Relaxed crystal structures

Sr2VO3Cl (P4/nmm), relaxed in r2SCAN+U+rVV10:
{"group": "P4/nmm", "origin": 2, "cell": {"a": 3.932, "c": 14.107}, "sites": [["Sr", "2c", 0.75, 0.75, 0.0922], ["Sr", "2c", 0.75, 0.75, 0.3452], ["V", "2c", 0.25, 0.25, 0.2174], ["O", "4f", 0.25, 0.75, 0.2326], ["O", "2c", 0.25, 0.25, 0.0779], ["Cl", "2c", 0.25, 0.25, 0.4235]]}

Bi2VO5 (I4mm), relaxed in r2SCAN+U+rVV10:
{"group": "I4mm", "cell": {"a": 3.808, "c": 15.26}, "sites": [["Bi", "2a", 0, 0, 0.333], ["Bi", "2a", 0, 0, 0.661], ["V", "2a", 0, 0, 0.9746], ["O", "2a", 0, 0, 0.0822], ["O", "4b", 0, 0.5, 0.9352], ["O", "4b", 0, 0.5, 0.2368]]}

Sr2VO3Br (Pmmn), relaxed in r2SCAN+U+rVV10:
{"group": "Pmmn", "origin": 2, "cell": {"a": 3.869, "b": 4.109, "c": 14.685}, "sites": [["Sr", "2a", 0.25, 0.25, 0.0929], ["Sr", "2a", 0.25, 0.25, 0.3256], ["V", "2a", 0.25, 0.25, 0.8004], ["O", "2a", 0.25, 0.25, 0.927], ["O", "2b", 0.25, 0.75, 0.2242], ["O", "2b", 0.25, 0.75, 0.7868], ["Br", "2a", 0.25, 0.25, 0.5845]]}

Sr2VO3Cl (Pmmn), relaxed in r2SCAN+U+rVV10:
{"group": "Pmmn", "origin": 2, "cell": {"a": 3.855, "b": 4.096, "c": 13.898}, "sites": [["Sr", "2a", 0.25, 0.25, 0.0982], ["Sr", "2a", 0.25, 0.25, 0.345], ["V", "2a", 0.25, 0.25, 0.7888], ["O", "2a", 0.25, 0.25, 0.9227], ["O", "2b", 0.25, 0.75, 0.2374], ["O", "2b", 0.25, 0.75, 0.774], ["Cl", "2a", 0.25, 0.25, 0.5768]]}

Li7V2O2Cl9 (Immm), relaxed in r2SCAN+U+rVV10:
{"group": "Immm", "cell": {"a": 3.462, "b": 3.649, "c": 52.189}, "sites": [["Cl", "2a", 0, 0, 0], ["Li", "2c", 0.5, 0.5, 0], ["Li", "4i", 0, 0, 0.0487], ["Cl", "4i", 0, 0, 0.451], ["Cl", "4i", 0, 0, 0.0978], ["Li", "4i", 0, 0, 0.4011], ["Li", "4i", 0, 0, 0.1448], ["Cl", "4i", 0, 0, 0.3523], ["Cl", "4i", 0, 0, 0.2003], ["V", "4j", 0.5, 0, 0.232], ["O", "4i", 0, 0, 0.2559]]}

Tl7V2O2Br8 (Immm), relaxed in r2SCAN+U+rVV10:
{"group": "Immm", "cell": {"a": 3.728, "b": 3.985, "c": 66.519}, "sites": [["Tl", "2a", 0, 0, 0], ["Tl", "4i", 0, 0, 0.0605], ["Tl", "4i", 0, 0, 0.121], ["Tl", "4i", 0, 0, 0.1815], ["V", "4j", 0.5, 0, 0.2589], ["O", "4i", 0, 0, 0.2428], ["Br", "4i", 0, 0, 0.2893], ["Br", "4i", 0, 0, 0.3488], ["Br", "4i", 0, 0, 0.4093], ["Br", "4i", 0, 0, 0.4698]]}

Ag7V2O2Br9 (Immm), relaxed in r2SCAN+U+rVV10:
{"group": "Immm", "cell": {"a": 3.775, "b": 3.981, "c": 58.102}, "sites": [["Br", "2a", 0, 0, 0], ["Ag", "2c", 0.5, 0.5, 0], ["Ag", "4i", 0, 0, 0.0515], ["Br", "4i", 0, 0, 0.4484], ["Br", "4i", 0, 0, 0.1023], ["Ag", "4i", 0, 0, 0.3947], ["Ag", "4i", 0, 0, 0.1539], ["Br", "4i", 0, 0, 0.3446], ["Br", "4i", 0, 0, 0.2059], ["V", "4j", 0.5, 0, 0.2367], ["O", "4i", 0, 0, 0.2563]]}

Na7V2O2Cl9 (Immm), relaxed in r2SCAN+U+rVV10:
{"group": "Immm", "cell": {"a": 3.656, "b": 3.863, "c": 55.26}, "sites": [["Cl", "2a", 0, 0, 0], ["Na", "2c", 0.5, 0.5, 0], ["Na", "4i", 0, 0, 0.0511], ["Cl", "4i", 0, 0, 0.4487], ["Cl", "4i", 0, 0, 0.1021], ["Na", "4i", 0, 0, 0.3972], ["Na", "4i", 0, 0, 0.1522], ["Cl", "4i", 0, 0, 0.3454], ["Cl", "4i", 0, 0, 0.2058], ["V", "4j", 0.5, 0, 0.2347], ["O", "4i", 0, 0, 0.2566]]}

Tl7V2O2Cl9 (Pmmm), relaxed in r2SCAN+U+rVV10:
{"group": "Pmmm", "cell": {"a": 3.796, "b": 3.706, "c": 33.233}, "sites": [["Tl", "1e", 0, 0.5, 0], ["Tl", "2r", 0, 0.5, 0.2118], ["Tl", "2r", 0, 0.5, 0.3271], ["Tl", "2r", 0, 0.5, 0.4424], ["V", "2q", 0, 0, 0.1059], ["O", "2r", 0, 0.5, 0.1058], ["Cl", "2s", 0.5, 0, 0.055], ["Cl", "2s", 0.5, 0, 0.1567], ["Cl", "2s", 0.5, 0, 0.2692], ["Cl", "2s", 0.5, 0, 0.3846], ["Cl", "1d", 0.5, 0, 0.5]]}

Li7V2O2Br9 (Immm), relaxed in r2SCAN+U+rVV10:
{"group": "Immm", "cell": {"a": 3.643, "b": 3.775, "c": 56.128}, "sites": [["Br", "2a", 0, 0, 0], ["Li", "2c", 0.5, 0.5, 0], ["Li", "4i", 0, 0, 0.0492], ["Br", "4i", 0, 0, 0.4502], ["Br", "4i", 0, 0, 0.0993], ["Li", "4i", 0, 0, 0.3989], ["Li", "4i", 0, 0, 0.1462], ["Br", "4i", 0, 0, 0.3499], ["Br", "4i", 0, 0, 0.2027], ["V", "4j", 0.5, 0, 0.2346], ["O", "4i", 0, 0, 0.2557]]}

Ag7V2O2Cl9 (Immm), relaxed in r2SCAN+U+rVV10:
{"group": "Immm", "cell": {"a": 3.573, "b": 3.909, "c": 55.681}, "sites": [["Cl", "2a", 0, 0, 0], ["Ag", "2c", 0.5, 0.5, 0], ["Ag", "4i", 0, 0, 0.0514], ["Cl", "4i", 0, 0, 0.4485], ["Cl", "4i", 0, 0, 0.1022], ["Ag", "4i", 0, 0, 0.3958], ["Ag", "4i", 0, 0, 0.1535], ["Cl", "4i", 0, 0, 0.3452], ["Cl", "4i", 0, 0, 0.2056], ["V", "4j", 0.5, 0, 0.2352], ["O", "4i", 0, 0, 0.2567]]}

Ba4Sr3V2O11 (I4/mmm), relaxed in r2SCAN+U+rVV10:
{"group": "I4/mmm", "cell": {"a": 3.861, "c": 42.249}, "sites": [["Sr", "2b", 0, 0, 0.5], ["Sr", "4e", 0, 0, 0.4128], ["Ba", "4e", 0, 0, 0.1517], ["Ba", "4e", 0, 0, 0.2829], ["V", "4e", 0, 0, 0.0452], ["O", "2a", 0, 0, 0], ["O", "8g", 0, 0.5, 0.045], ["O", "4e", 0, 0, 0.0906], ["O", "4e", 0, 0, 0.3508], ["O", "4e", 0, 0, 0.2185]]}

Ba3Sr4V2O11 (I4/mmm), relaxed in r2SCAN+U+rVV10:
{"group": "I4/mmm", "cell": {"a": 3.892, "c": 41.164}, "sites": [["O", "2a", 0, 0, 0], ["Ba", "2b", 0, 0, 0.5], ["Ba", "4e", 0, 0, 0.0668], ["O", "4e", 0, 0, 0.4315], ["O", "4e", 0, 0, 0.1297], ["Sr", "4e", 0, 0, 0.3671], ["V", "4e", 0, 0, 0.1758], ["O", "8g", 0, 0.5, 0.1755], ["O", "4e", 0, 0, 0.222], ["Sr", "4e", 0, 0, 0.2825]]}
